Relaxed surfaces of Nb2Ga2SiGe (Pmma)

Miller indices refer to the conventional cell with roughly a = 3.7 Å, b = 3.6 Å, c = 14.3 Å. A slab's termination, or an adsorbate's site, needn't be the most stable one. Unless it was free, the lattice is the bulk crystal's, which may come from another functional.

A (001) slab (4 Ga, 2 Ge, 4 Nb and 2 Si atoms), relaxed in RPBE:
12
Lattice="3.6872 0 0 0 3.7089 0 0 0 27.2582" pbc="T T F"
Ge 0 0.927 7.361
Nb 1.844 2.782 7.915
Ga 1.844 0.927 10.064
Ga 0 2.782 10.066
Nb 0 0.927 12.279
Si 1.844 2.782 12.798
Si 1.844 0.927 14.46
Nb 0 2.782 14.979
Ga 0 0.927 17.192
Ga 1.844 2.782 17.194
Nb 1.844 0.927 19.343
Ge 0 2.782 19.897

A (001) slab with O added as an adsorbate (16 Ga, 8 Ge, 16 Nb, 1 O and 8 Si atoms), relaxed in RPBE with the first 24 atoms held:
49
Lattice="0 7.4179 0 -7.3744 -3.7089 0 0 0 27.2582" pbc="T T F"
Ge -3.687 0.927 6.111
Ge 0 0.927 6.111
Ge -3.687 4.636 6.111
Ge 0 4.636 6.111
Nb -5.531 -0.927 6.665
Nb -1.844 -0.927 6.665
Nb -5.531 2.782 6.665
Nb -1.844 2.782 6.665
Ga -5.531 -2.782 8.814
Ga -3.687 -0.927 8.816
Ga -5.531 0.927 8.814
Ga -1.844 0.927 8.814
Ga -3.687 2.782 8.816
Ga 0 2.782 8.816
Ga -1.844 4.636 8.814
Ga 0 6.491 8.816
Nb -3.687 0.927 11.029
Nb 0 0.927 11.029
Nb -3.687 4.636 11.029
Nb 0 4.636 11.029
Si -5.531 -0.927 11.548
Si -1.844 -0.927 11.548
Si -5.531 2.782 11.548
Si -1.844 2.782 11.548
Si -5.536 0.927 13.214
Si -1.844 0.927 13.215
Si -5.525 4.636 13.214
Si -1.844 4.636 13.201
Nb -3.682 -0.927 13.719
Nb -3.682 2.782 13.719
Nb -0.005 2.782 13.719
Nb -0.005 6.49 13.719
Ga -7.358 -2.782 15.922
Ga -5.531 -0.927 15.921
Ga -1.844 -0.917 15.938
Ga -3.704 0.927 15.922
Ga -5.531 2.782 15.921
Ga -1.844 2.771 15.938
Ga -3.665 4.636 15.935
Ga -0.022 4.636 15.935
Nb -5.571 0.927 18.054
Nb -1.844 0.927 18.103
Nb -5.491 4.636 18.054
Ge -7.329 -0.99 18.641
Ge -3.733 -0.865 18.641
Ge -3.733 2.719 18.641
Ge -7.329 2.844 18.641
Nb -1.844 4.636 18.789
O -1.844 4.636 20.516

A (001) slab with O added as an adsorbate (16 Ga, 8 Ge, 16 Nb, 1 O and 8 Si atoms), relaxed in RPBE with the first 24 atoms held:
49
Lattice="0 7.4179 0 -7.3744 -3.7089 0 0 0 27.2582" pbc="T T F"
Ge -3.687 0.927 6.111
Ge 0 0.927 6.111
Ge -3.687 4.636 6.111
Ge 0 4.636 6.111
Nb -5.531 -0.927 6.665
Nb -1.844 -0.927 6.665
Nb -5.531 2.782 6.665
Nb -1.844 2.782 6.665
Ga -5.531 -2.782 8.814
Ga -3.687 -0.927 8.816
Ga -5.531 0.927 8.814
Ga -1.844 0.927 8.814
Ga -3.687 2.782 8.816
Ga 0 2.782 8.816
Ga -1.844 4.636 8.814
Ga 0 6.491 8.816
Nb -3.687 0.927 11.029
Nb 0 0.927 11.029
Nb -3.687 4.636 11.029
Nb 0 4.636 11.029
Si -5.531 -0.927 11.548
Si -1.844 -0.927 11.548
Si -5.531 2.782 11.548
Si -1.844 2.782 11.548
Si -5.533 -2.782 13.207
Si -5.53 0.928 13.218
Si -1.842 0.929 13.214
Si -1.842 4.637 13.216
Nb -7.366 -0.928 13.726
Nb -3.691 -0.93 13.714
Nb -7.37 2.778 13.717
Nb -3.687 2.791 13.72
Ga -7.359 -2.783 15.947
Ga -1.838 -0.925 15.914
Ga -3.676 0.924 15.918
Ga -5.527 2.77 15.928
Ga -1.839 2.78 15.943
Ga -3.679 4.639 15.921
Ga -0.002 4.635 15.946
Ga -5.521 -0.931 15.959
Nb -1.867 0.954 18.025
Nb -5.544 0.982 18.065
Nb -1.905 4.63 18.099
Nb -5.549 -2.774 18.326
Ge -3.677 -0.873 18.581
Ge -0.076 6.467 18.559
Ge -3.692 2.773 18.675
Ge -7.37 -0.911 18.856
O -6.277 -2.114 19.978

A (001) slab (16 Ga, 8 Ge, 16 Nb and 8 Si atoms), relaxed in RPBE with the first 24 atoms held:
48
Lattice="0 7.4179 0 -7.3744 -3.7089 0 0 0 27.2582" pbc="T T F"
Ge -3.687 0.927 6.111
Ge 0 0.927 6.111
Ge -3.687 4.636 6.111
Ge 0 4.636 6.111
Nb -5.531 -0.927 6.665
Nb -1.844 -0.927 6.665
Nb -5.531 2.782 6.665
Nb -1.844 2.782 6.665
Ga -5.531 -2.782 8.814
Ga -3.687 -0.927 8.816
Ga -5.531 0.927 8.814
Ga -1.844 0.927 8.814
Ga -3.687 2.782 8.816
Ga 0 2.782 8.816
Ga -1.844 4.636 8.814
Ga 0 6.491 8.816
Nb -3.687 0.927 11.029
Nb 0 0.927 11.029
Nb -3.687 4.636 11.029
Nb 0 4.636 11.029
Si -5.531 -0.927 11.548
Si -1.844 -0.927 11.548
Si -5.531 2.782 11.548
Si -1.844 2.782 11.548
Si -5.531 -2.782 13.211
Si -5.531 0.927 13.211
Si -1.844 0.927 13.211
Si -1.844 4.636 13.211
Nb -3.687 -0.927 13.727
Nb -3.687 2.782 13.727
Nb 0 2.782 13.727
Nb 0 6.491 13.727
Ga -5.531 -0.927 15.942
Ga -1.844 -0.927 15.942
Ga -3.687 0.927 15.94
Ga 0 0.927 15.94
Ga -5.531 2.782 15.942
Ga -1.844 2.782 15.942
Ga -3.687 4.636 15.94
Ga 0 4.636 15.94
Nb -5.531 -2.782 18.091
Nb -5.531 0.927 18.091
Nb -1.844 0.927 18.092
Nb -1.844 4.636 18.092
Ge -3.687 -0.927 18.644
Ge -3.687 2.782 18.644
Ge 0 2.782 18.644
Ge 0 6.491 18.644
